Relaxed structures from a DFT study of In in place of Al at the 180° domain wall on (10-10) in wurtzite AlN

They can include metastable forms and reference structures, such as a clean host or a free molecule. Learned potentials proposed many of the starting structures, and made any amorphous part.

The defect with the wall at one place (Al107InN108), relaxed in r2SCAN+rVV10:
216
Lattice="9.9454 0 0 0 9.3111 0 -0.0006 1.5534 24.2525" pbc="T T T"
N 2.725 2.241 0.94
Al 4.644 2.242 0.946
N 7.697 2.242 0.938
Al 9.616 2.241 0.942
N 2.725 5.346 0.94
Al 4.644 5.346 0.946
N 7.697 5.346 0.938
Al 9.616 5.347 0.943
N 2.725 8.449 0.941
Al 4.644 8.449 0.947
N 7.697 8.449 0.939
Al 9.616 8.449 0.944
N 0.255 0.69 1.808
Al 2.142 0.69 1.801
N 5.227 0.69 1.812
Al 7.114 0.69 1.8
N 0.255 3.794 1.803
Al 2.142 3.794 1.798
N 5.227 3.794 1.81
Al 7.114 3.794 1.798
N 0.255 6.897 1.808
Al 2.142 6.898 1.801
N 5.227 6.898 1.812
Al 7.114 6.897 1.8
N 2.732 0.69 3.598
Al 4.627 0.69 3.604
N 7.705 0.691 3.598
Al 9.6 0.691 3.599
N 2.733 3.794 3.594
Al 4.627 3.794 3.602
N 7.704 3.794 3.595
Al 9.599 3.794 3.592
N 2.732 6.898 3.598
Al 4.627 6.898 3.604
N 7.705 6.897 3.598
Al 9.6 6.897 3.599
N 0.246 2.247 4.48
Al 2.144 2.244 4.487
N 5.218 2.243 4.492
Al 7.115 2.243 4.487
N 0.246 5.341 4.48
Al 2.144 5.344 4.487
N 5.218 5.345 4.492
Al 7.116 5.345 4.487
N 0.246 8.45 4.484
Al 2.144 8.45 4.49
N 5.218 8.45 4.494
Al 7.117 8.45 4.489
N 2.732 2.246 6.278
Al 4.628 2.244 6.282
N 7.702 2.246 6.28
Al 9.599 2.251 6.267
N 2.732 5.342 6.278
Al 4.628 5.344 6.282
N 7.702 5.343 6.28
Al 9.599 5.337 6.267
N 2.729 8.45 6.285
Al 4.627 8.45 6.285
N 7.704 8.45 6.281
Al 9.603 8.45 6.273
N 0.243 0.705 7.143
N 0.243 6.883 7.143
Al 2.139 0.696 7.17
N 5.218 0.692 7.175
Al 7.114 0.692 7.17
N 0.243 3.794 7.175
Al 2.142 3.794 7.176
N 5.215 3.794 7.182
Al 7.112 3.794 7.178
Al 2.139 6.892 7.17
N 5.218 6.896 7.175
Al 7.114 6.896 7.17
Al 9.6 0.706 8.926
Al 9.6 6.883 8.926
N 2.736 0.708 8.96
Al 4.622 0.703 8.965
N 7.697 0.688 8.967
N 2.725 3.794 8.97
Al 4.625 3.794 8.975
N 7.703 3.794 8.971
Al 9.601 3.794 8.969
N 2.737 6.881 8.96
Al 4.622 6.886 8.965
N 7.697 6.901 8.967
N 0.306 8.45 9.679
Al 2.174 8.45 9.831
Al 7.057 8.45 9.836
N 0.234 2.239 9.869
Al 2.135 2.244 9.865
N 5.218 2.244 9.872
Al 7.111 2.242 9.861
N 0.234 5.349 9.869
Al 2.135 5.345 9.865
N 5.218 5.345 9.872
Al 7.111 5.347 9.861
N 5.17 8.45 9.856
N 7.699 2.238 11.66
N 2.744 2.259 11.653
Al 4.619 2.257 11.67
Al 9.591 2.273 11.675
N 2.744 5.33 11.653
Al 4.619 5.332 11.67
Al 9.591 5.317 11.676
N 7.699 5.351 11.66
N 2.707 8.45 11.662
Al 4.612 8.45 11.674
N 7.494 8.45 11.656
In 9.599 8.451 11.674
N 0.227 3.795 12.547
Al 2.144 3.795 12.533
N 5.214 3.795 12.546
Al 7.128 3.795 12.535
Al 7.057 6.877 12.537
Al 7.057 10.023 12.537
N 0.304 0.851 12.629
N 0.304 6.738 12.629
Al 2.197 6.87 12.56
N 5.148 6.885 12.56
Al 2.197 10.031 12.561
N 5.148 10.015 12.56
Al 0.332 3.795 14.427
N 2.254 3.795 14.416
Al 5.318 3.795 14.426
N 7.239 3.795 14.413
N 2.295 6.899 14.446
Al 5.288 6.894 14.438
N 7.214 6.895 14.41
N 2.295 10.002 14.446
Al 5.288 10.006 14.438
N 7.214 10.006 14.41
Al 0.374 6.874 14.469
Al 0.375 10.027 14.47
Al 7.814 2.241 15.281
Al 2.848 2.254 15.296
N 4.732 2.254 15.305
N 9.701 2.253 15.321
Al 2.848 5.336 15.296
N 4.732 5.336 15.305
Al 7.814 5.349 15.281
N 9.702 5.337 15.322
Al 2.856 8.45 15.306
N 4.737 8.45 15.309
Al 7.811 8.45 15.267
N 9.709 8.45 15.287
Al 0.356 2.25 17.105
N 2.252 2.247 17.092
Al 5.331 2.246 17.095
N 7.224 2.244 17.082
Al 0.356 5.34 17.105
N 2.252 5.343 17.092
Al 5.331 5.344 17.095
N 7.224 5.346 17.082
Al 0.353 8.45 17.093
N 2.248 8.45 17.095
Al 5.337 8.45 17.095
N 7.231 8.45 17.075
Al 2.841 3.795 17.986
N 4.738 3.795 17.985
Al 7.811 3.795 17.977
N 9.707 3.795 17.995
Al 2.839 6.898 17.981
N 4.738 6.899 17.98
Al 7.813 6.898 17.973
N 9.71 6.899 17.982
Al 2.839 10.004 17.98
N 4.738 10.002 17.98
Al 7.813 10.003 17.973
N 9.71 10.002 17.982
Al 0.351 3.795 19.782
N 2.25 3.795 19.776
Al 5.325 3.795 19.776
N 7.222 3.795 19.77
Al 0.352 6.899 19.774
N 2.25 6.898 19.773
Al 5.324 6.899 19.773
N 7.223 6.899 19.766
Al 0.352 10.002 19.774
N 2.25 10.003 19.772
Al 5.324 10.003 19.773
N 7.223 10.002 19.766
Al 2.841 2.243 20.661
N 4.736 2.243 20.665
Al 7.813 2.243 20.657
N 9.708 2.241 20.666
Al 2.841 5.348 20.661
N 4.736 5.348 20.665
Al 7.813 5.348 20.657
N 9.708 5.349 20.666
Al 2.841 8.451 20.659
N 4.736 8.451 20.663
Al 7.814 8.451 20.656
N 9.708 8.451 20.664
N 7.213 2.243 22.449
N 7.213 5.347 22.449
N 7.213 8.451 22.448
Al 0.353 2.242 22.462
N 2.241 2.243 22.452
Al 5.326 2.243 22.462
Al 0.353 5.348 22.462
N 2.24 5.347 22.452
Al 5.326 5.347 22.462
Al 0.353 8.451 22.461
N 2.241 8.451 22.451
Al 5.326 8.451 22.461
Al 2.824 3.795 23.317
N 4.744 3.795 23.322
Al 7.796 3.795 23.314
N 9.715 3.795 23.32
Al 2.824 6.9 23.316
N 4.744 6.899 23.322
Al 7.796 6.899 23.314
N 9.715 6.9 23.32
Al 2.824 10.002 23.317
N 4.744 10.002 23.323
Al 7.796 10.002 23.315
N 9.715 10.002 23.321

The defect with the wall at one place (Al107InN108), relaxed in r2SCAN+rVV10:
216
Lattice="9.9454 0 0 0 9.3111 0 -0.0006 1.5534 24.2525" pbc="T T T"
N 2.726 2.241 0.939
Al 4.645 2.241 0.945
N 7.697 2.242 0.938
Al 9.617 2.241 0.943
N 2.726 5.346 0.939
Al 4.645 5.346 0.945
N 7.697 5.346 0.939
Al 9.617 5.347 0.943
N 2.726 8.449 0.94
Al 4.645 8.449 0.946
N 7.697 8.449 0.94
Al 9.617 8.449 0.945
N 0.256 0.69 1.808
Al 2.143 0.69 1.8
N 5.228 0.69 1.812
Al 7.115 0.69 1.801
N 0.256 3.794 1.804
Al 2.143 3.794 1.798
N 5.228 3.794 1.809
Al 7.115 3.794 1.798
N 0.256 6.897 1.809
Al 2.143 6.898 1.8
N 5.228 6.897 1.812
Al 7.115 6.897 1.801
N 2.734 0.69 3.598
Al 4.628 0.69 3.604
N 7.706 0.691 3.598
Al 9.601 0.691 3.6
N 2.735 3.794 3.594
Al 4.628 3.794 3.601
N 7.706 3.794 3.595
Al 9.6 3.794 3.593
N 2.734 6.898 3.598
Al 4.628 6.898 3.604
N 7.706 6.897 3.599
Al 9.601 6.897 3.6
N 0.248 2.247 4.481
Al 2.147 2.244 4.487
N 5.22 2.243 4.491
Al 7.118 2.243 4.489
N 0.248 5.341 4.481
Al 2.147 5.344 4.487
N 5.22 5.345 4.491
Al 7.118 5.345 4.489
N 0.248 8.45 4.484
Al 2.146 8.45 4.49
N 5.22 8.45 4.493
Al 7.119 8.45 4.49
N 2.735 2.246 6.278
Al 4.631 2.245 6.282
N 7.704 2.246 6.282
Al 9.601 2.252 6.268
N 2.735 5.342 6.278
Al 4.631 5.344 6.282
N 7.704 5.343 6.282
Al 9.601 5.337 6.268
N 2.732 8.45 6.284
Al 4.63 8.45 6.285
N 7.707 8.45 6.283
Al 9.605 8.45 6.274
N 0.246 0.706 7.144
N 0.246 6.883 7.144
Al 2.143 0.696 7.171
N 5.221 0.693 7.175
Al 7.117 0.692 7.173
N 0.246 3.794 7.178
Al 2.145 3.794 7.177
N 5.219 3.794 7.182
Al 7.116 3.794 7.181
Al 2.143 6.892 7.171
N 5.221 6.896 7.175
Al 7.117 6.896 7.173
Al 9.602 0.707 8.926
Al 9.602 6.882 8.926
N 2.74 0.709 8.959
Al 4.625 0.703 8.963
N 7.7 0.687 8.971
N 2.729 3.794 8.971
Al 4.629 3.794 8.974
N 7.707 3.794 8.975
Al 9.604 3.794 8.971
N 2.74 6.88 8.959
Al 4.626 6.885 8.963
N 7.7 6.902 8.971
N 0.312 8.45 9.677
Al 2.181 8.45 9.834
Al 7.061 8.45 9.845
N 0.239 2.238 9.873
Al 2.142 2.244 9.87
N 5.222 2.244 9.872
Al 7.118 2.241 9.871
Al 2.142 5.345 9.87
N 5.222 5.344 9.872
Al 7.118 5.347 9.871
N 0.239 5.35 9.873
N 5.173 8.45 9.854
N 7.699 2.238 11.669
N 2.741 2.257 11.657
Al 4.626 2.255 11.663
Al 9.601 2.271 11.677
N 2.741 5.332 11.657
Al 4.626 5.334 11.663
Al 9.601 5.318 11.677
N 7.699 5.351 11.669
Al 4.625 8.45 11.668
N 2.705 8.45 11.665
N 7.491 8.45 11.664
In 9.604 8.45 11.664
N 0.243 3.795 12.576
Al 2.136 3.795 12.56
N 5.222 3.795 12.569
Al 7.113 3.795 12.563
Al 2.179 6.87 12.579
N 5.171 6.884 12.576
Al 7.056 6.878 12.572
Al 2.179 10.03 12.579
N 5.171 10.016 12.576
Al 7.056 10.022 12.572
N 0.312 0.847 12.667
N 0.312 6.742 12.667
N 2.735 3.795 14.358
Al 4.625 3.795 14.368
N 7.713 3.795 14.355
Al 9.602 3.795 14.378
N 2.745 6.896 14.382
Al 4.622 6.895 14.385
N 7.707 6.895 14.351
Al 9.599 6.871 14.408
N 2.745 10.005 14.382
Al 4.622 10.006 14.385
N 7.707 10.005 14.351
Al 9.599 10.03 14.408
Al 2.15 2.247 15.239
N 5.212 2.248 15.237
Al 7.129 2.247 15.229
Al 2.15 5.343 15.239
N 5.212 5.342 15.237
Al 7.129 5.342 15.229
N 0.228 8.45 15.237
Al 2.152 8.45 15.232
N 5.216 8.45 15.233
Al 7.133 8.45 15.223
N 0.231 2.259 15.271
N 0.231 5.33 15.272
Al 0.341 2.249 17.136
N 2.261 2.245 17.117
Al 5.311 2.244 17.115
N 7.231 2.244 17.107
Al 0.341 5.34 17.136
N 2.261 5.345 17.117
Al 5.311 5.345 17.115
N 7.231 5.346 17.107
Al 0.336 8.45 17.119
N 2.254 8.45 17.11
Al 5.315 8.45 17.112
N 7.235 8.45 17.103
Al 2.844 3.795 17.977
N 4.73 3.795 17.984
Al 7.812 3.795 17.973
N 9.698 3.795 18.001
Al 2.841 6.9 17.971
N 4.729 6.9 17.979
Al 7.813 6.898 17.969
N 9.7 6.899 17.987
Al 2.841 10.001 17.971
N 4.729 10.001 17.979
Al 7.813 10.003 17.969
N 9.7 10.002 17.987
Al 0.353 3.795 19.788
N 2.249 3.795 19.774
Al 5.325 3.795 19.778
N 7.22 3.795 19.77
Al 0.353 6.9 19.78
N 2.249 6.899 19.77
Al 5.325 6.899 19.774
N 7.221 6.899 19.767
Al 0.353 10.001 19.779
N 2.249 10.002 19.769
Al 5.325 10.002 19.774
N 7.221 10.002 19.767
Al 2.839 2.242 20.657
N 4.735 2.242 20.662
Al 7.811 2.242 20.656
N 9.707 2.241 20.667
Al 2.839 5.348 20.657
N 4.735 5.348 20.662
Al 7.811 5.347 20.655
N 9.707 5.349 20.667
Al 2.839 8.451 20.656
N 4.735 8.451 20.662
Al 7.811 8.451 20.654
N 9.707 8.451 20.665
N 7.213 2.243 22.449
N 7.213 5.347 22.449
N 2.24 8.451 22.45
N 7.213 8.451 22.448
Al 0.353 2.242 22.463
N 2.24 2.243 22.451
Al 5.326 2.243 22.46
Al 0.353 5.348 22.463
N 2.24 5.348 22.451
Al 5.326 5.347 22.46
Al 0.353 8.451 22.462
Al 5.326 8.451 22.46
Al 2.824 3.795 23.315
N 4.744 3.795 23.32
Al 7.796 3.795 23.314
N 9.715 3.795 23.32
Al 2.824 6.899 23.315
N 4.744 6.899 23.321
Al 7.796 6.899 23.314
N 9.715 6.9 23.32
Al 2.824 10.002 23.316
N 4.744 10.002 23.321
Al 7.796 10.002 23.315
N 9.715 10.002 23.322
